Relaxed structures: Cmcm ZrSi(111) on I41/amd BaCu2O2(112)

2 cells of ZrSi(111) on 1 of BaCu2O2(112), with [11-2] along [11-1]; the film is strained by −1.1% and −4.2% in the plane and +0.9% along its normal. The learned potential PET-MAD placed the film on the substrate, for up to three pairs of terminations. DFT then relaxed up to 6 Å on each side of the interface, with the rest of the substrate held and the rest of the film rigid, and the same atoms of each slab alone.

The interface (12 Ba, 24 Cu, 24 O, 20 Si and 20 Zr atoms), relaxed in r2SCAN+rVV10:
100
Lattice="6.4295 0 0 0 8.0507 0 0 0 44.8" pbc="T T F"
Cu 0.6 4.772 6.925
O 2.097 3.774 6.983
O 5.758 6.007 7.065
Ba 3.591 5.542 8.082
Cu 1.831 2.728 8.4
Ba 0.251 7.869 8.351
Cu 6.06 3.548 8.653
Cu 3.141 0.823 9.986
O 1.629 1.827 9.969
O 4.842 3.99 9.994
O 1.451 6.064 10.039
O 4.72 7.975 9.96
Cu 6.22 5.235 10.371
Ba 5.963 1.958 11.516
Ba 2.744 4.033 11.485
Cu 4.451 6.958 11.468
Cu 1.253 7.082 11.526
O 0.904 0 13.027
O 4.119 6.038 13.027
Cu 2.431 1.006 13.092
Cu 5.646 5.032 13.092
O 3.958 2.013 13.157
O 0.743 4.025 13.157
Ba 5.298 0 14.661
Cu 0.476 3.019 14.661
Cu 3.691 3.019 14.661
Ba 2.084 6.038 14.661
Cu 1.737 1.006 16.231
O 0.21 2.013 16.166
O 3.425 4.025 16.166
Cu 4.951 5.032 16.231
O 3.263 0 16.296
O 0.048 6.038 16.296
Ba 4.604 2.013 17.8
Ba 1.389 4.025 17.8
Cu 2.997 7.044 17.8
Cu 6.211 7.044 17.8
O 5.945 0 19.305
O 2.73 6.038 19.305
Cu 1.042 1.006 19.37
O 2.569 2.013 19.434
O 5.783 4.025 19.434
Cu 4.257 5.032 19.37
Cu 2.299 3.056 20.876
Ba 0.663 6.114 20.913
Ba 3.943 0.018 21
Cu 5.575 3.03 20.95
O 2.046 4.108 22.32
Cu 3.591 5.068 22.402
O 5.337 2.046 22.465
Cu 0.379 0.988 22.591
O 1.887 8.011 22.564
O 5.003 6.157 22.706
Ba 3.205 2.152 23.953
Ba 0.147 4.35 23.983
Cu 1.823 7.139 24.252
Cu 4.172 6.221 24.565
Cu 5.965 7.924 24.857
O 1.044 2.319 25.616
O 3.305 0.804 26.112
Si 2.424 5.898 26.208
Si 5.809 2.124 26.259
Zr 1.36 0.363 26.786
Zr 4.542 4.384 26.895
Zr 4.571 7.559 27.248
Si 3.526 1.988 27.429
Zr 1.408 3.556 27.39
Si 0.271 5.918 27.355
Si 0.328 7.619 29.141
Zr 5.66 1.993 29.201
Si 3.558 3.636 29.236
Zr 2.457 6.043 29.256
Zr 2.43 1.157 29.834
Zr 5.655 5.193 29.887
Si 4.54 7.589 30.039
Si 1.322 3.557 30.083
Si 4.638 1.249 31.736
Si 1.424 5.274 31.736
Zr 3.533 3.647 31.907
Zr 0.318 7.673 31.907
Zr 0.305 2.79 32.466
Zr 3.52 6.815 32.466
Si 2.416 1.165 32.636
Si 5.63 5.19 32.636
Si 2.529 2.854 34.306
Si 5.744 6.879 34.306
Zr 4.633 1.224 34.496
Zr 1.418 5.249 34.496
Zr 1.405 0.366 35.056
Zr 4.62 4.391 35.056
Si 0.308 2.786 35.203
Si 3.523 6.811 35.203
Zr 2.512 2.799 36.994
Zr 5.727 6.824 36.994
Si 3.595 0.387 37.073
Si 0.381 4.413 37.073
Zr 5.715 1.965 37.528
Zr 2.5 5.99 37.528
Si 1.34 0.358 37.92
Si 4.555 4.383 37.92

The slab of I41/amd BaCu2O2(112) alone (12 Ba, 24 Cu and 24 O atoms), relaxed in r2SCAN+rVV10:
60
Lattice="6.4295 0 0 0 8.0507 0 0 0 32" pbc="T T F"
Cu 0.6 4.772 6.696
O 2.097 3.774 6.754
O 5.758 6.007 6.836
Ba 3.591 5.542 7.853
Ba 0.251 7.869 8.122
Cu 1.831 2.728 8.171
Cu 6.06 3.548 8.425
O 1.629 1.827 9.74
O 4.72 7.975 9.732
Cu 3.141 0.823 9.757
O 4.842 3.99 9.765
O 1.451 6.064 9.81
Cu 6.22 5.235 10.142
Cu 4.451 6.958 11.239
Ba 5.963 1.958 11.287
Ba 2.744 4.033 11.256
Cu 1.253 7.082 11.297
O 0.904 0 12.798
O 4.119 6.038 12.798
Cu 2.431 1.006 12.863
O 3.958 2.013 12.928
O 0.743 4.025 12.928
Cu 5.646 5.032 12.863
Ba 5.298 0 14.433
Cu 0.476 3.019 14.433
Cu 3.691 3.019 14.433
Ba 2.084 6.038 14.433
O 0.21 2.013 15.937
O 3.425 4.025 15.937
Cu 1.737 1.006 16.002
Cu 4.951 5.032 16.002
O 3.263 0 16.067
O 0.048 6.038 16.067
Ba 4.604 2.013 17.571
Ba 1.389 4.025 17.571
Cu 2.997 7.044 17.571
Cu 6.211 7.044 17.571
O 5.945 0 19.076
Cu 1.042 1.006 19.141
Cu 4.257 5.032 19.141
O 2.73 6.038 19.076
O 2.569 2.013 19.206
O 5.783 4.025 19.206
Cu 5.429 3.058 20.705
Ba 0.727 5.979 20.71
Ba 3.949 8.042 20.739
Cu 2.255 2.923 20.771
Cu 0.456 1.22 21.829
O 5.22 2.031 22.185
O 1.839 8.024 22.224
O 1.997 3.905 22.302
Cu 3.562 4.822 22.27
O 5.069 5.832 22.297
Cu 0.59 7.604 23.531
Cu 4.843 6.759 23.845
Ba 0.005 3.828 23.856
Ba 3.073 1.533 24.114
O 0.891 1.943 25.138
Cu 6.041 0.716 25.285
O 4.532 7.783 25.256

The strained slab of Cmcm ZrSi(111) alone (20 Si and 20 Zr atoms), relaxed in r2SCAN+rVV10:
40
Lattice="6.4295 0 0 0 8.0507 0 0 0 25.6" pbc="T T F"
Si 5.743 1.972 7.067
Si 2.529 5.998 7.067
Zr 1.362 0.358 7.423
Zr 4.577 4.384 7.423
Si 3.474 1.927 7.856
Si 0.259 5.952 7.856
Zr 1.36 3.553 7.989
Zr 4.575 7.578 7.989
Si 3.559 3.565 9.756
Si 0.345 7.59 9.756
Zr 5.688 1.969 9.917
Zr 2.474 5.995 9.916
Zr 2.444 1.128 10.475
Zr 5.658 5.153 10.475
Si 1.341 3.529 10.683
Si 4.556 7.554 10.683
Si 4.657 1.209 12.349
Si 1.443 5.235 12.349
Zr 3.552 3.608 12.52
Zr 0.337 7.633 12.52
Zr 0.325 2.75 13.079
Zr 3.539 6.775 13.079
Si 2.435 1.125 13.25
Si 5.65 5.151 13.25
Si 2.548 2.814 14.919
Si 5.763 6.84 14.919
Zr 4.652 1.184 15.109
Zr 1.437 5.21 15.109
Zr 1.424 0.326 15.669
Zr 4.639 4.351 15.669
Si 0.327 2.746 15.816
Si 3.542 6.772 15.816
Zr 2.531 2.759 17.607
Zr 5.746 6.784 17.607
Si 3.614 0.347 17.686
Si 0.4 4.373 17.686
Zr 5.734 1.925 18.141
Zr 2.519 5.95 18.141
Si 1.359 0.318 18.534
Si 4.574 4.344 18.534
